Relaxed surfaces of ZrCo4Sc5 (P4/mmm)

Miller indices refer to the conventional cell with roughly a = 3.2 Å, c = 17.2 Å. A slab's termination, or an adsorbate's site, needn't be the most stable one. Unless it was free, the lattice is the bulk crystal's, which may come from another functional.

A (001) slab (4 Co, 5 Sc and 1 Zr atoms, net moment 3 μB), relaxed in r2SCAN with the first 4 atoms held:
10
Lattice="3.1836 0 0 0 3.1836 0 0 0 30.0559" pbc="T T F"
Co 1.592 1.592 12.226
Sc 0 0 13.791
Sc 1.592 1.592 16.415
Co 0 0 17.869
Sc 0 0 7.541
Co 1.592 1.592 9.01
Zr 0 0 10.65
Sc 1.592 1.592 19.485
Co 0 0 21.139
Sc 1.592 1.592 22.529
